Relaxed surfaces of Cu2ZnSnSeS3 (P1)

Miller indices refer to the conventional cell with roughly a = 5.5 Å, b = 5.5 Å, c = 6.8 Å, alpha = 114.2°, beta = 114.0°, gamma = 90.0°. A slab's termination, or an adsorbate's site, needn't be the most stable one. Unless it was free, the lattice is the bulk crystal's, which may come from another functional.

A (01-1) slab with N added as an adsorbate (Cu4NS6Se2Sn2Zn2), relaxed in RPBE with the first 10 atoms held:
17
Lattice="5.6157 0 0 2.8072 6.2685 0 0 0 23.7949" pbc="T T F"
Se 4.177 3.139 5.87
Zn 3.097 1.454 7.189
S 7.053 5.722 7.278
Sn 5.567 3.855 7.853
S 1.333 1.879 8.655
Cu 2.843 6.25 9.06
S 4.095 4.43 9.841
Cu 2.68 2.638 10.386
Se 4.113 0.649 10.909
Zn 5.534 4.988 11.7
S 6.989 3.171 12.277
Sn 5.335 1.414 13.156
S 4.496 5.012 13.807
Cu 2.957 3.274 13.86
N 0.949 0.166 14.299
Cu 2.465 1.015 14.982
S 4.231 2.145 15.335

A (01-1) slab with N added as an adsorbate (Cu4NS6Se2Sn2Zn2, net moment 0.8 μB), relaxed in RPBE with the first 10 atoms held:
17
Lattice="5.6157 0 0 2.8072 6.2685 0 0 0 23.7949" pbc="T T F"
Se 4.177 3.139 5.87
Zn 3.097 1.454 7.189
S 7.053 5.722 7.278
Sn 5.567 3.855 7.853
S 1.333 1.879 8.655
Cu 2.843 6.25 9.06
S 4.095 4.43 9.841
Cu 2.68 2.638 10.386
Se 4.113 0.649 10.909
Zn 5.534 4.988 11.7
S 6.985 3.16 12.273
Sn 5.307 1.435 13.145
S 4.005 5.518 13.535
Cu 2.952 3.516 13.821
Cu 2.039 0.28 15.218
S 3.98 2.468 15.548
N 3.053 1.405 16.226

A (01-1) slab with N added as an adsorbate (Cu4NS6Se2Sn2Zn2, net moment 1 μB), relaxed in RPBE with the first 10 atoms held:
17
Lattice="5.6157 0 0 2.8072 6.2685 0 0 0 23.7949" pbc="T T F"
S 4.34 2 6.239
Cu 2.822 0.543 6.727
Cu 3.084 3.402 7.485
S 4.138 5.533 7.661
Sn 5.55 1.292 8.313
S 7.046 3.212 9.008
Zn 5.534 4.988 9.595
Se 4.113 0.649 10.386
Cu 2.68 2.638 10.909
S 4.095 4.43 11.454
Cu 0.211 0.112 12.122
S 1.357 2.043 12.706
Sn 5.314 3.794 13.632
N 6.246 5.627 14.194
S 7.911 5.63 14.178
Zn 2.846 1.257 14.347
Se 4.146 2.777 15.659

A (01-1) slab with N added as an adsorbate (Cu4NS6Se2Sn2Zn2, net moment 1 μB), relaxed in RPBE with the first 10 atoms held:
17
Lattice="5.6157 0 0 2.8072 6.2685 0 0 0 23.7949" pbc="T T F"
Se 4.177 3.139 5.87
Zn 3.097 1.454 7.189
S 7.053 5.722 7.278
Sn 5.567 3.855 7.853
S 1.333 1.879 8.655
Cu 2.843 6.25 9.06
S 4.095 4.43 9.841
Cu 2.68 2.638 10.386
Se 4.113 0.649 10.909
Zn 5.534 4.988 11.7
S 2.233 3.205 12.539
N 6.186 3.336 12.626
Sn 5.198 1.518 13.185
S 4.16 6.004 13.644
Cu 3.62 3.981 14.419
Cu 2.747 1.011 14.704
S 4.358 2.191 15.517

A (01-1) slab with N added as an adsorbate (Cu4NS6Se2Sn2Zn2, net moment 1 μB), relaxed in RPBE with the first 10 atoms held:
17
Lattice="5.6157 0 0 2.8072 6.2685 0 0 0 23.7949" pbc="T T F"
Se 4.177 3.139 5.87
Zn 3.097 1.454 7.189
S 7.053 5.722 7.278
Sn 5.567 3.855 7.853
S 1.333 1.879 8.655
Cu 2.843 6.25 9.06
S 4.095 4.43 9.841
Cu 2.68 2.638 10.386
Se 4.113 0.649 10.909
Zn 5.534 4.988 11.7
S 7.022 3.206 12.258
Sn 5.531 1.269 13.067
S 4.152 5.416 13.648
Cu 2.706 3.645 14.051
Cu 2.234 0.763 14.84
S 4.451 1.576 15.524
N 3.034 2.381 15.461
